Relaxed structures from a DFT study of these cases:
- an O vacancy near the interface of amorphous SiO2 on amorphous InGaZnO4 (model 2)
- an O vacancy with added 2 H near the interface of amorphous SiO2 on amorphous InGaZnO4 (model 2)

They can include metastable forms and reference structures, such as a clean host or a free molecule. Learned potentials proposed many of the starting structures, and made any amorphous part.

A periodic cell (Ga20H2In20O149Si35Zn20, charge +4), relaxed in r2SCAN:
246
Lattice="11 0 0 0 11 0 0 0 26.7144" pbc="T T T"
O 1.179 6.798 0.011
Si 6.517 8.769 0.002
O 7.228 2.029 0.085
In 10.966 9.429 0.231
Zn 9.154 1.587 0.33
In 9.035 6.761 0.278
O 7.082 7.419 0.782
O 9.66 10.874 1.029
Zn 10.63 4.014 1.123
O 6.654 9.931 1.135
Zn 2.603 7.581 1.194
Ga 2.527 10.677 1.157
Zn 6.111 0.848 1.326
O 9.835 8.229 1.547
O 4.097 6.351 1.638
O 4.287 0.123 1.699
Zn 2.355 2.702 1.668
H 4.581 3.778 1.801
O 1.359 9.404 1.922
O 9.505 2.649 2.009
O 9.452 5.593 1.991
O 1.703 1.037 2.245
O 1.246 4.215 2.243
In 8.327 9.48 2.43
Zn 10.608 0.909 2.541
O 3.97 3.51 2.507
In 5.878 6.768 2.539
Zn 10.862 6.918 2.612
O 1.688 7.043 2.936
O 6.508 1.793 3.143
In 2.989 5.423 3.226
In 8.079 3.185 3.399
Ga 4.631 10.351 3.378
O 7.559 7.698 3.496
O 6.939 5.083 3.589
Ga 1.719 8.785 3.72
O 3.607 8.879 3.708
O 8.959 10.966 3.676
Ga 8.655 6.111 3.814
O 6.405 10.147 3.852
Zn 4.846 2.411 4.011
In 0.311 3.763 4.081
O 0.202 1.772 4.3
O 4.599 6.411 4.346
Zn 1.969 0.917 4.367
O 3.954 0.711 4.465
O 9.41 4.429 4.508
O 10.149 7.023 4.484
Ga 7.302 0.617 4.621
O 0.976 10.189 4.679
O 1.871 4.777 5.023
O 8.518 1.972 5.17
Zn 10.03 0.394 5.251
Ga 5.817 5.277 5.307
Zn 6.899 8.717 5.262
O 4.612 3.77 5.365
Ga 3.768 7.822 5.472
O 1.846 7.922 5.564
O 6.696 6.858 6.107
O 5.033 9.106 6.061
O 6.262 1.032 6.248
O 2.434 1.926 6.234
Ga 2.925 3.738 6.197
O 8.244 9.859 6.211
In 0.206 6.595 6.266
O 7.069 4.335 6.389
In 4.327 0.144 6.541
Ga 1.075 9.669 6.513
In 9.124 3.448 6.572
O 10.949 0.193 6.927
O 4.051 6.662 6.948
O 9.55 5.487 7.133
Zn 6.275 2.803 7.322
Ga 7.753 5.951 7.348
O 2.663 10.069 7.31
Ga 0.968 1.637 7.427
O 0.049 3.236 7.357
O 10.856 8.487 7.442
Zn 7.683 0.405 7.577
Zn 5.55 7.788 7.579
Ga 9.029 8.994 7.665
O 2.93 4.218 7.933
O 8.143 2.287 8.104
O 1.11 6.173 8.164
Ga 3.029 6.099 8.369
O 8.177 7.532 8.37
O 4.547 0.668 8.584
Zn 3.45 2.586 8.901
Zn 0.236 4.536 8.879
O 8.356 10.194 8.93
O 5.476 3.12 9.005
O 7.254 5.292 9.04
O 1.767 1.535 9.061
O 5.43 8.798 9.111
In 3.566 9.801 9.211
Ga 0.704 7.915 9.274
O 2.611 7.814 9.463
O 4.291 5.894 9.758
Ga 8.769 6.194 9.833
Ga 8.653 2.696 9.867
Ga 5.713 4.708 9.925
O 0.535 9.657 10.044
O 10.052 1.53 10.084
O 9.531 4.388 10.15
O 10.354 7.121 10.189
Zn 9.823 10.603 10.203
In 7.011 8.907 10.437
In 5.307 1.356 10.511
Ga 0.769 1.992 10.524
O 1.082 3.852 10.75
O 3.76 2.707 10.851
O 7.388 2.115 11.098
O 3.522 10.678 11.084
Ga 3.825 7.101 11.159
O 7.934 7.089 11.219
O 6.1 10.626 11.369
O 8.729 9.719 11.62
Ga 2.759 3.943 11.665
O 5.952 4.758 11.738
In 1.607 10.134 11.776
O 5.403 7.897 11.916
Zn 10.572 4.624 11.959
O 0.95 1.126 12.105
O 3.083 5.692 12.214
O 2.777 8.286 12.207
In 9.69 7.934 12.322
In 7.583 0.333 12.602
Zn 6.936 3.371 12.651
O 10.852 6.29 12.776
In 6.754 6.381 12.84
In 4.424 9.673 12.803
Zn 1.545 7.019 13.102
O 0.362 9.049 13.291
O 2.565 3.429 13.412
O 6.183 1.863 13.518
O 8.112 4.693 13.486
O 10.352 3.421 13.589
O 2.484 10.461 13.817
O 9.042 0.734 13.884
In 0.967 2.083 13.935
O 8.228 7.535 13.893
O 5.713 10.496 14.192
In 3.524 5.023 14.282
O 5.325 6.173 14.444
Si 1.173 9.825 14.508
Si 9.178 4.055 14.557
Si 5.646 1.007 14.808
O 0.208 0.044 15.022
O 2.197 6.473 14.959
Si 9.561 10.984 15.19
O 4.168 1.491 15.259
Si 8.209 8.093 15.418
O 8.976 9.502 15.355
O 8.317 3.015 15.45
O 4.046 8.178 15.639
O 9.84 5.026 15.677
O 1.676 2.455 15.766
Si 5.332 7.191 15.751
O 6.636 8.102 15.838
O 1.463 8.863 15.76
Si 2.527 7.68 16
O 6.626 1.167 16.097
Si 3.195 2.373 16.188
O 3.918 3.941 16.186
O 9.226 0.795 16.539
Si 8.019 1.867 16.547
O 8.942 7.248 16.568
Si 9.422 5.788 17.04
O 5.115 6.179 16.998
Si 4.66 4.708 17.473
O 2.479 7.246 17.538
O 3.215 1.906 17.722
O 8.242 5.073 17.898
O 5.921 3.869 17.957
O 8.012 2.445 18.059
O 10.667 5.946 18.055
O 0.769 0.751 18.372
Si 7.423 3.857 18.56
O 3.618 4.766 18.684
Si 2.071 1.666 18.827
O 9.932 9.644 18.982
Si 2.493 7.777 19.06
O 2.828 9.35 19.127
O 1.452 3.057 19.363
Si 10.842 10.94 19.432
Si 10.839 6.379 19.602
O 1.076 7.401 19.727
O 2.917 0.883 19.987
O 3.592 7.022 19.965
O 7.381 3.961 20.195
Si 3.739 5.438 20.156
O 9.57 7.229 20.161
Si 9.259 8.809 20.235
O 9.813 0.894 20.296
Si 2.509 10.363 20.354
O 0.069 5.036 20.501
O 7.641 8.975 20.487
O 0.917 10.399 20.539
Si 1.245 3.934 20.69
O 5.195 5.264 20.789
O 2.61 4.73 21.072
Si 6.298 4.269 21.352
O 9.825 9.611 21.571
Si 9.43 0.201 21.718
O 3.18 9.829 21.71
O 0.911 2.893 21.893
O 5.593 2.92 21.895
Si 7.272 9.561 21.963
O 7.844 0.096 22.101
O 5.71 9.537 22.31
O 6.872 5.021 22.692
O 4.422 0.807 22.847
Si 4.319 10.208 22.759
O 10.198 1.005 22.889
O 8.024 8.588 23.063
Si 0.235 2.203 23.153
Si 5.014 2.224 23.212
O 9.259 5.538 23.551
O 3.868 3.13 23.985
O 10.445 3.36 23.977
Si 7.702 5.363 23.985
O 1.309 1.639 24.233
O 3.89 9.711 24.237
O 6.203 2.066 24.329
O 0.853 5.684 24.34
Si 10.479 4.896 24.355
Si 8.258 8.229 24.579
O 7.501 6.75 24.824
O 2.98 7.301 24.827
O 7.484 4.201 25.188
Si 1.955 6.206 25.44
O 9.696 8.072 25.391
Si 3.718 8.635 25.397
Si 3.613 3.498 25.528
O 7.465 9.283 25.516
Si 6.514 2.927 25.644
Si 1.214 1.607 25.837
O 2.852 4.877 25.786
H 9.021 4.392 25.907
O 9.865 4.912 25.999
O 5.15 8.288 26.061
O 2.65 2.376 26.34
O 5.081 3.459 26.281
O 1.306 0.08 26.376
O 10.975 2.392 26.517
O 2.904 9.146 26.695

A periodic cell (Ga20H2In20O149Si35Zn20, charge +4), relaxed in r2SCAN:
246
Lattice="11 0 0 0 11 0 0 0 26.7144" pbc="T T T"
O 7.232 2.209 0.105
Zn 9.146 1.92 0.468
O 7.801 7.742 0.61
Zn 10.703 4.247 0.847
Ga 2.862 10.643 0.878
O 6.76 10.037 0.954
Zn 2.456 7.694 1.074
Zn 6.185 0.916 1.216
O 9.326 0.385 1.631
O 9.787 6.033 1.628
In 0.223 10.594 1.591
O 4.413 0.18 1.669
H 8.82 6.052 1.687
O 3.93 6.556 1.664
O 10.153 8.758 1.704
Zn 2.291 2.685 1.775
O 9.417 3.167 2.036
O 1.933 9.39 1.973
O 1.147 4.305 2.109
O 1.752 0.938 2.274
In 8.209 9.467 2.389
O 3.672 3.554 2.72
In 5.624 6.882 2.685
Zn 10.637 7.279 2.938
O 1.519 7.069 3.037
O 6.391 1.804 3.058
In 2.832 5.404 3.12
In 7.739 3.477 3.182
Ga 4.594 10.376 3.34
Zn 9.748 1.302 3.388
O 7.437 7.705 3.41
O 6.545 5.098 3.495
In 0.03 3.969 3.827
Ga 1.974 8.717 3.797
Zn 4.612 2.415 3.881
O 3.843 8.787 3.876
O 6.344 10.127 3.859
O 8.81 10.664 4.091
Zn 1.806 0.948 4.355
O 0.16 2.029 4.401
O 9.148 4.693 4.395
O 3.876 0.646 4.484
Ga 7.163 0.717 4.509
O 4.408 6.304 4.466
Ga 8.344 6.385 4.502
O 1.025 10.076 4.65
O 8.386 2.155 4.766
O 9.972 7.269 4.753
O 1.534 4.874 5.103
Ga 5.651 5.089 5.234
Zn 6.851 8.76 5.359
O 4.489 3.625 5.47
Ga 3.874 7.701 5.658
O 1.983 7.896 5.72
Zn 9.702 10.46 5.745
O 6.967 6.63 5.751
Ga 2.723 3.741 6.105
O 6.297 0.936 6.165
O 2.328 1.925 6.214
In 0.265 6.516 6.263
O 5.13 8.967 6.339
In 9.006 3.274 6.43
O 6.932 4.194 6.364
In 4.385 0.062 6.49
Ga 1.176 9.587 6.523
O 8.201 9.533 6.582
O 0.005 0.069 6.951
Zn 6.173 2.641 7.23
O 9.393 5.343 7.154
O 4.213 6.599 7.155
O 2.702 10.2 7.348
Ga 0.893 1.606 7.371
O 10.818 3.088 7.405
Ga 7.553 5.708 7.376
O 10.862 8.455 7.399
O 2.786 4.289 7.833
Zn 7.258 0.069 7.862
Zn 5.561 7.761 7.953
O 8.031 2.087 8.056
Ga 8.899 8.533 8.069
O 0.959 6.081 8.24
O 7.423 7.371 8.272
Ga 2.924 6.096 8.421
O 5.256 0.019 8.514
Zn 10.837 4.563 8.672
O 5.234 2.866 8.838
O 1.693 1.638 9.048
Zn 3.205 2.843 8.993
O 7.095 4.965 9.107
Ga 0.522 7.846 9.2
O 2.402 7.854 9.228
In 3.578 9.643 9.177
O 8.184 9.898 9.2
O 9.724 7.288 9.356
Ga 8.529 2.59 9.793
O 5.106 8.287 9.771
O 4.097 5.723 9.871
Ga 8.48 5.969 9.932
Ga 5.449 4.397 10.016
O 9.958 1.467 10.165
O 9.455 4.312 10.185
Zn 9.68 10.556 10.338
In 5.149 1.2 10.379
O 0.241 9.348 10.409
Ga 0.679 2.015 10.541
In 6.92 8.859 10.738
O 3.36 10.977 10.708
O 3.984 3.054 10.851
O 1.096 3.822 10.867
O 7.233 2.035 11.039
Ga 4.164 7.127 11.183
O 8.023 7.036 11.341
O 5.89 10.581 11.581
Ga 2.76 4.095 11.704
O 6.02 4.801 11.738
In 1.701 10.172 11.701
O 8.605 9.731 11.858
Zn 10.609 4.645 11.96
O 3.017 8.433 12.007
O 0.959 1.115 12.109
O 0.055 6.498 12.091
O 3.175 5.825 12.323
O 5.585 7.834 12.322
In 9.751 8.057 12.406
Zn 6.893 3.34 12.595
In 7.465 0.366 12.721
Zn 1.681 7.122 12.946
In 6.909 6.277 13.004
In 4.513 9.588 13.088
O 0.563 8.949 13.349
O 2.639 3.48 13.426
O 8.178 4.587 13.481
O 10.483 3.53 13.629
O 6.232 1.928 13.658
O 2.601 10.484 13.76
O 9.054 0.752 13.887
In 1.063 2.127 13.918
O 8.495 7.365 14.01
In 3.551 5.077 14.348
O 5.827 10.548 14.352
Si 1.301 9.858 14.509
Si 9.251 4.045 14.596
O 5.449 6.039 14.567
O 0.281 0.064 14.926
Si 5.713 1.067 14.946
O 2.218 6.593 14.926
Si 9.632 10.983 15.154
O 4.215 1.504 15.348
O 9.107 9.469 15.292
O 8.472 2.97 15.496
Si 8.365 8.055 15.479
O 4.182 8.153 15.569
O 9.825 5.098 15.69
O 1.736 2.47 15.775
Si 5.454 7.145 15.791
O 6.763 8.059 15.787
O 1.666 9.014 15.819
Si 2.637 7.745 16.007
O 6.697 1.221 16.219
Si 3.241 2.418 16.247
O 3.959 3.987 16.217
O 9.31 0.73 16.544
Si 8.141 1.843 16.603
O 9.031 7.291 16.721
Si 9.481 5.79 17.12
O 5.198 6.216 17.089
Si 4.741 4.719 17.51
O 2.627 7.327 17.546
O 3.298 1.977 17.781
O 6.01 3.847 17.915
O 8.31 5.063 17.978
O 8.153 2.438 18.095
O 10.768 5.89 18.082
O 0.911 0.772 18.339
Si 7.487 3.814 18.592
O 3.685 4.757 18.705
Si 2.165 1.691 18.889
O 10.096 9.658 18.867
Si 2.615 7.792 19.103
O 2.946 9.358 19.25
O 1.509 3.068 19.415
Si 10.944 10.969 19.368
Si 10.927 6.381 19.623
O 1.191 7.371 19.721
O 2.997 0.896 20.047
O 3.714 7.009 19.981
O 9.659 7.278 20.097
Si 9.34 8.864 20.101
O 9.898 0.939 20.175
O 7.369 3.793 20.212
Si 3.806 5.421 20.185
O 7.721 9.102 20.153
Si 2.553 10.386 20.448
O 0.96 10.436 20.525
O 0.119 5.052 20.551
Si 1.297 3.945 20.744
O 5.254 5.167 20.792
O 2.656 4.76 21.099
Si 6.257 4.063 21.355
O 9.821 9.669 21.463
Si 9.447 0.268 21.594
Si 7.227 9.693 21.595
O 5.635 9.791 21.71
O 7.84 0.202 21.839
O 5.445 2.745 21.845
O 0.998 2.895 21.94
O 3.079 9.903 21.887
O 6.853 4.703 22.707
O 7.783 8.661 22.715
Si 4.432 10.145 22.712
O 10.165 1.082 22.791
O 4.464 0.684 23.189
Si 0.236 2.216 23.167
Si 4.992 2.179 23.282
O 9.191 5.517 23.438
Si 7.636 5.372 23.897
O 3.821 3.096 24.002
O 10.507 3.419 23.97
O 4.484 9.248 24.05
Si 10.46 4.984 24.24
O 0.849 5.787 24.181
Si 8.077 8.229 24.213
O 1.238 1.578 24.279
O 6.25 2.218 24.329
O 7.205 6.828 24.396
O 9.588 8.004 24.748
O 3.181 7.147 24.883
O 7.49 4.365 25.241
O 7.4 9.35 25.194
Si 1.954 6.199 25.323
Si 4.062 8.44 25.361
Si 3.577 3.499 25.546
Si 6.513 3.095 25.648
O 2.659 4.797 25.772
Si 1.216 1.622 25.882
H 8.992 4.79 25.879
O 9.937 5.106 25.873
O 5.055 3.58 26.239
O 5.38 8.082 26.261
O 2.668 2.344 26.365
O 3.141 9.213 26.43
O 1.321 0.127 26.516
O 10.973 2.411 26.568
O 1.112 6.868 26.563
Si 6.8 8.796 26.583
In 9.93 7.475 26.664

A periodic cell (Ga20H2In20O149Si35Zn20, charge +4), relaxed in r2SCAN:
246
Lattice="11 0 0 0 11 0 0 0 26.7144" pbc="T T T"
H 5.986 6.525 0.139
O 3.612 8.97 0.078
Zn 9.133 1.843 0.363
O 6.464 7.169 0.683
O 6.737 9.78 1.014
Ga 2.982 10.521 0.994
Zn 6.24 0.824 1.244
Zn 10.479 4.622 1.216
Zn 2.543 7.617 1.188
In 0.214 10.706 1.243
O 10.143 8.884 1.549
O 9.652 6.291 1.562
O 9.267 0.418 1.738
Zn 2.22 2.703 1.653
O 3.963 6.419 1.716
O 4.496 0.175 1.757
O 9.318 3.176 1.779
O 1.855 9.363 1.96
O 1.772 0.909 2.104
O 1.105 4.275 2.155
In 8.306 9.581 2.49
O 3.593 3.47 2.719
In 5.642 6.935 2.732
Zn 10.64 7.317 2.84
O 6.462 1.836 3.046
In 7.826 3.516 3.123
O 1.527 7.043 3.077
In 2.864 5.361 3.162
Zn 9.835 1.279 3.416
O 7.491 7.8 3.36
Ga 4.672 10.361 3.42
O 6.674 5.163 3.518
Zn 4.67 2.417 3.821
Ga 1.97 8.72 3.776
O 3.872 8.763 3.818
O 6.426 10.191 3.896
In 0.182 3.961 4
Zn 1.875 0.883 4.165
O 8.866 10.72 4.21
O 9.265 4.708 4.317
Ga 8.39 6.405 4.341
O 0.289 1.984 4.377
O 3.877 0.663 4.466
O 4.464 6.313 4.502
Ga 7.218 0.793 4.551
O 10.005 7.311 4.694
O 1.113 10.104 4.668
O 8.465 2.222 4.753
O 1.698 4.875 5.133
Ga 5.749 5.128 5.222
O 4.609 3.632 5.439
Zn 6.899 8.786 5.382
O 7.076 6.692 5.697
Ga 3.906 7.742 5.655
O 2.014 7.925 5.728
Zn 9.724 10.538 5.863
Ga 2.876 3.755 6.139
O 6.292 1.014 6.175
In 0.256 6.611 6.246
O 2.527 1.933 6.346
O 5.136 9.052 6.304
In 9.039 3.318 6.449
O 7.004 4.265 6.377
In 4.321 0.223 6.523
Ga 1.225 9.626 6.522
O 8.191 9.622 6.63
O 0.083 0.12 6.983
O 9.458 5.383 7.139
Zn 6.197 2.722 7.222
O 4.249 6.664 7.162
O 10.912 3.13 7.339
Ga 7.625 5.805 7.343
Ga 0.994 1.641 7.381
O 10.863 8.517 7.38
O 2.726 10.222 7.394
O 2.841 4.35 7.849
Zn 7.228 0.114 7.866
Zn 5.572 7.866 7.932
O 8.059 2.145 8.047
Ga 8.904 8.604 8.089
O 0.983 6.142 8.208
O 7.43 7.447 8.242
Ga 2.948 6.167 8.409
O 5.223 0.124 8.534
Zn 10.886 4.604 8.631
O 5.278 2.961 8.842
Zn 3.236 2.902 9.004
O 1.756 1.644 9.083
O 7.148 5.043 9.085
Ga 0.537 7.902 9.18
O 2.414 7.904 9.232
In 3.586 9.709 9.222
O 8.176 9.961 9.219
O 9.735 7.345 9.346
Ga 8.548 2.651 9.784
O 5.12 8.354 9.758
O 4.119 5.78 9.861
Ga 8.521 6.013 9.941
Ga 5.501 4.496 9.976
O 9.971 1.517 10.131
O 9.496 4.359 10.156
O 0.257 9.433 10.333
Zn 9.679 10.609 10.347
In 5.192 1.289 10.39
Ga 0.685 2.056 10.522
In 6.941 8.892 10.733
O 1.112 3.857 10.846
O 3.99 3.057 10.856
O 3.456 10.925 10.892
O 7.263 2.115 11.038
Ga 4.153 7.165 11.177
O 8.02 7.068 11.346
O 5.977 10.657 11.521
Ga 2.774 4.108 11.697
O 6.011 4.856 11.719
In 1.643 10.188 11.705
Zn 10.625 4.685 11.932
O 8.629 9.768 11.872
O 2.968 8.439 11.986
O 0.922 1.139 12.085
O 0.03 6.541 12.072
O 3.178 5.838 12.305
O 5.562 7.91 12.296
In 9.713 8.073 12.457
Zn 6.885 3.399 12.59
In 7.482 0.422 12.726
Zn 1.668 7.142 12.911
In 4.458 9.751 12.895
In 6.849 6.336 13.004
O 0.52 8.983 13.337
O 2.606 3.498 13.415
O 8.136 4.656 13.485
O 6.188 1.977 13.621
O 10.447 3.595 13.598
O 2.551 10.513 13.754
O 9.071 0.824 13.874
In 0.998 2.158 13.874
O 8.419 7.408 14.024
In 3.508 5.101 14.337
O 5.736 10.603 14.289
Si 1.266 9.876 14.51
Si 9.222 4.107 14.579
O 5.395 6.078 14.576
O 0.246 0.072 14.942
Si 5.652 1.113 14.905
O 2.16 6.614 14.863
Si 9.602 0.023 15.147
O 4.168 1.577 15.339
O 9.007 9.533 15.256
O 8.455 3.009 15.462
Si 8.294 8.11 15.487
O 1.631 2.488 15.732
O 9.801 5.153 15.679
O 4.109 8.149 15.655
Si 5.39 7.161 15.825
O 6.704 8.073 15.838
O 1.604 9.013 15.814
Si 2.558 7.727 15.989
O 6.668 1.246 16.16
Si 3.131 2.439 16.222
O 3.808 4.026 16.234
O 9.266 0.763 16.535
Si 8.104 1.881 16.561
O 9.032 7.37 16.702
Si 9.397 5.845 17.096
O 5.133 6.209 17.11
Si 4.662 4.712 17.501
O 2.452 7.201 17.496
O 3.109 1.946 17.738
O 5.927 3.785 17.782
O 8.137 5.138 17.829
O 8.121 2.494 18.049
O 10.59 5.882 18.17
O 0.657 0.798 18.391
Si 7.392 3.861 18.476
O 3.705 4.709 18.774
Si 1.972 1.691 18.852
Si 2.464 7.755 19.023
O 2.762 9.337 19.049
O 9.79 9.68 19.05
O 1.405 3.099 19.399
Si 10.741 10.964 19.454
Si 10.805 6.384 19.698
O 1.06 7.386 19.709
O 3.579 7.026 19.926
O 2.822 0.861 19.967
O 7.266 3.926 20.085
Si 3.752 5.458 20.214
O 9.77 0.95 20.335
O 9.573 7.276 20.277
Si 2.424 10.329 20.294
Si 9.196 8.849 20.35
O 0.836 10.349 20.491
O 0.059 5.058 20.611
O 7.581 8.952 20.628
Si 1.236 3.947 20.754
O 5.197 5.34 20.892
O 2.603 4.755 21.107
Si 6.226 4.181 21.286
O 3.091 9.765 21.632
O 5.386 2.871 21.721
O 9.748 9.7 21.663
Si 9.34 0.297 21.766
O 0.936 2.863 21.925
Si 7.169 9.656 22.047
O 7.741 0.199 22.07
O 5.593 9.639 22.296
O 6.983 4.676 22.612
Si 4.164 10.239 22.712
O 4.195 0.838 22.767
O 10.066 1.172 22.916
Si 4.874 2.226 23.097
Si 0.351 2.102 23.2
O 7.842 8.849 23.288
O 9.411 5.049 23.432
O 3.776 3.156 23.905
Si 7.845 5.07 23.862
O 1.392 1.206 24.078
O 6.117 2.036 24.151
O 1.018 5.704 24.23
O 3.688 9.752 24.177
O 0.008 3.249 24.299
Si 10.691 4.811 24.365
Si 8.425 7.924 24.424
O 7.549 6.535 24.451
O 9.993 7.643 24.627
O 3.271 7.242 24.813
O 7.544 4.036 25.137
Si 2.131 6.208 25.318
Si 4 8.629 25.265
O 5.635 8.569 25.366
Si 6.492 2.817 25.508
Si 3.584 3.453 25.48
Si 1.354 1.262 25.689
O 2.933 4.879 25.804
H 9.144 4.654 25.948
O 10.075 4.967 25.941
O 8.135 8.602 25.924
O 2.528 2.373 26.209
O 5.072 3.341 26.163
O 1.786 10.825 26.317
O 10.931 1.475 26.45
O 7.209 1.872 26.625
O 1.303 6.868 26.561
Si 6.664 8.635 26.594
In 10.209 7.448 26.651

A periodic cell (Ga20H2In20O149Si35Zn20, charge +2), relaxed in r2SCAN:
246
Lattice="11 0 0 0 11 0 0 0 26.7144" pbc="T T T"
Zn 9.558 1.1 0.108
In 7.977 4.963 0.087
In 10.91 8.928 0.14
O 3.864 9.08 0.05
Zn 5.295 10.452 0.606
O 6.283 1.538 0.651
Zn 10.68 3.658 0.75
O 6.785 6.622 0.657
O 6.752 9.253 0.774
O 9.755 10.52 1.006
Zn 2.751 7.747 1.219
Ga 2.338 10.784 1.288
O 9.753 7.899 1.533
H 6.293 1.644 1.646
O 9.377 2.391 1.621
Zn 2.304 2.731 1.736
O 3.976 6.36 1.658
O 1.476 9.258 1.782
O 4.072 0.081 1.872
O 0.924 4.21 2.125
O 8.947 5.181 2.062
O 1.448 1.093 2.239
In 8.397 9.293 2.294
Zn 10.692 6.489 2.371
Zn 10.417 0.839 2.604
In 5.744 6.655 2.574
In 8.027 3.341 2.936
O 3.557 3.466 2.908
O 1.49 6.914 2.881
In 2.862 5.381 3.209
O 6.52 1.994 3.342
O 7.431 7.653 3.428
Ga 4.507 10.298 3.525
O 8.851 10.908 3.53
O 6.755 5.061 3.672
Ga 1.577 8.622 3.653
O 3.478 8.792 3.733
O 6.321 10.181 3.74
Ga 8.463 6.028 3.795
Zn 4.714 2.447 4.044
In 0.18 3.7 4.021
O 0.046 1.708 4.345
Zn 1.82 0.897 4.411
O 4.454 6.315 4.401
O 10.086 6.647 4.377
O 3.804 0.679 4.526
Ga 7.248 0.666 4.512
O 9.204 4.07 4.498
O 0.849 10.058 4.605
O 1.617 4.757 5.14
Zn 6.854 8.682 5.143
Zn 9.948 0.043 5.233
Ga 5.707 5.186 5.359
O 1.744 7.815 5.537
Ga 3.681 7.756 5.465
O 4.542 3.685 5.605
O 8.563 1.401 5.664
O 5.008 9.044 5.963
O 8.362 9.568 6.026
O 6.629 6.773 6.119
O 6.147 0.976 6.222
Ga 2.772 3.684 6.216
In 0.188 6.396 6.198
O 2.288 1.878 6.263
O 7.016 4.25 6.408
In 4.284 0.082 6.546
In 9.033 3.285 6.52
Ga 1.053 9.512 6.471
O 10.962 0.008 6.938
O 3.955 6.668 6.997
O 9.51 5.365 7.103
Zn 6.134 2.728 7.285
Ga 7.713 5.836 7.328
O 2.663 9.9 7.255
Zn 7.84 0.457 7.353
Ga 0.854 1.52 7.446
O 10.833 8.34 7.429
O 10.902 3.089 7.466
Zn 5.53 7.755 7.506
Ga 9.006 8.864 7.581
O 2.787 4.149 7.973
O 8.017 2.307 8.168
O 1.051 6.114 8.2
Ga 2.965 6.018 8.391
O 8.154 7.44 8.368
O 4.407 0.641 8.587
Zn 0.162 4.465 8.845
O 8.344 10.165 8.754
Zn 3.336 2.511 8.902
O 5.384 3.08 9.012
O 5.389 8.774 9.038
O 1.669 1.432 9.089
O 7.199 5.239 9.056
Ga 0.644 7.833 9.237
In 3.507 9.737 9.188
O 2.562 7.752 9.525
O 4.213 5.811 9.79
Ga 8.714 6.16 9.816
Ga 8.601 2.701 9.859
Ga 5.662 4.661 9.926
O 0.487 9.589 10.016
Zn 9.791 10.562 10.037
O 9.967 1.497 10.133
O 9.486 4.378 10.185
O 10.31 7.076 10.225
In 6.982 8.905 10.332
In 5.282 1.353 10.444
Ga 0.693 1.958 10.536
O 1.03 3.808 10.782
O 3.676 2.624 10.865
O 7.349 2.129 11.116
Ga 3.72 7.077 11.141
O 3.464 10.596 11.067
O 7.874 7.091 11.183
O 6.068 10.617 11.296
O 8.697 9.71 11.507
Ga 2.721 3.902 11.663
In 1.547 10.098 11.744
O 5.918 4.725 11.751
O 5.322 7.874 11.858
Zn 10.547 4.636 11.952
O 0.903 1.09 12.117
O 3.002 5.665 12.222
In 9.651 7.928 12.252
O 2.707 8.246 12.26
In 7.585 0.347 12.479
Zn 6.939 3.376 12.682
O 10.785 6.284 12.833
In 6.697 6.391 12.785
In 4.379 9.64 12.764
Zn 1.474 7.014 13.158
O 0.306 9.045 13.285
O 2.554 3.409 13.426
O 6.184 1.835 13.492
O 8.097 4.713 13.543
O 10.347 3.427 13.614
O 8.172 7.559 13.831
O 2.455 10.455 13.798
O 8.983 0.657 13.852
In 0.955 2.067 13.929
O 5.659 10.461 14.147
In 3.475 5.045 14.261
O 5.281 6.201 14.399
Si 1.146 9.822 14.481
Si 9.188 4.068 14.589
Si 5.633 0.966 14.755
O 0.186 0.047 14.99
O 2.175 6.471 15.059
Si 9.543 10.931 15.147
O 4.167 1.478 15.226
O 8.322 2.995 15.446
Si 8.167 8.073 15.366
O 9.023 9.43 15.362
O 4.022 8.222 15.585
Si 5.3 7.229 15.691
O 1.427 8.875 15.749
O 1.675 2.434 15.766
O 9.883 4.988 15.753
O 6.593 8.154 15.776
O 6.618 1.109 16.045
Si 2.525 7.733 16.033
Si 3.205 2.37 16.149
O 3.925 3.942 16.137
O 9.214 0.739 16.496
Si 8.009 1.806 16.49
O 8.797 7.16 16.52
O 5.094 6.212 16.94
Si 9.436 5.803 17.084
Si 4.702 4.717 17.396
O 2.573 7.464 17.611
O 3.251 1.911 17.689
O 6.001 3.899 17.8
O 7.998 2.346 18.01
O 8.364 4.989 17.987
O 10.62 6.22 18.113
O 0.822 0.751 18.4
Si 7.454 3.769 18.503
O 3.698 4.751 18.639
Si 2.095 1.729 18.795
O 1.457 3.145 19.246
Si 2.66 7.858 19.174
O 9.9 9.791 19.254
O 3.069 9.397 19.436
Si 10.927 0.033 19.551
Si 10.91 6.535 19.68
O 1.237 7.441 19.807
O 3.779 6.991 19.948
O 2.935 1.02 20.001
O 7.35 3.745 20.115
Si 3.815 5.396 20.122
O 10.062 1.128 20.405
O 0.082 5.1 20.447
O 9.771 7.43 20.432
Si 2.607 10.522 20.513
Si 1.255 3.987 20.607
Si 9.371 8.989 20.598
O 1.012 10.41 20.594
O 5.193 5.045 20.825
O 2.606 4.795 20.992
O 7.781 9.062 20.958
Si 6.551 4.404 21.341
Si 9.542 0.571 21.84
O 1.018 2.891 21.771
O 7.432 5.622 21.95
O 9.903 9.943 21.871
O 7.921 0.565 21.958
O 3.196 10.327 21.992
O 5.737 10.024 22.151
Si 7.331 10.05 22.186
O 6.191 3.33 22.499
Si 4.467 10.635 22.908
O 10.198 1.462 23.023
O 4.715 1.21 23.157
Si 0.559 2.335 23.191
Si 8.264 5.954 23.263
O 8.922 7.413 23.315
O 9.454 4.904 23.468
Si 5.33 2.603 23.634
O 7.815 9.666 23.708
O 1.6 1.408 24.043
O 4.075 3.517 24.175
O 0.48 3.601 24.19
O 4.269 9.919 24.344
O 0.698 6.155 24.367
Si 8.913 8.665 24.371
Si 10.655 4.92 24.539
O 7.265 5.654 24.583
H 6.462 6.201 24.621
O 3.094 7.512 24.659
O 6.308 2.371 24.939
O 10.3 9.252 24.895
Si 4.155 8.593 25.25
Si 1.951 6.552 25.317
O 5.652 7.901 25.333
Si 1.478 1.453 25.661
Si 3.533 3.802 25.672
O 8.241 8.014 25.723
O 2.696 5.16 25.775
O 10.002 4.864 26.049
O 0.068 2.042 26.223
O 1.806 0.008 26.267
O 2.589 2.572 26.287
Si 6.246 2.946 26.457
Si 6.829 7.971 26.469
O 1.342 7.305 26.603
O 4.839 3.758 26.656
